Relaxed crystal structures

Cr3C2 (Cmcm), relaxed in r2SCAN:
{"group": "Cmcm", "cell": {"a": 2.823, "b": 9.226, "c": 7.023}, "sites": [["Cr", "4c", 0, 0.102, 0.25], ["Cr", "8f", 0, 0.36, 0.0694], ["C", "4a", 0, 0, 0], ["C", "4c", 0, 0.7458, 0.25]]}

Cr3C2 (Cmcm), no spin, relaxed in r2SCAN:
{"group": "Cmcm", "cell": {"a": 2.809, "b": 9.17, "c": 6.842}, "sites": [["Cr", "4c", 0, 0.0992, 0.25], ["Cr", "8f", 0, 0.357, 0.0705], ["C", "4a", 0, 0, 0], ["C", "4c", 0, 0.7438, 0.25]]}

DyFe2SiC (Cmcm), relaxed in r2SCAN:
{"group": "Cmcm", "cell": {"a": 3.597, "b": 10.654, "c": 7.044}, "sites": [["Dy", "4c", 0, 0.4579, 0.25], ["Fe", "8f", 0, 0.1665, 0.0549], ["Si", "4c", 0, 0.7332, 0.25], ["C", "4a", 0, 0, 0]]}
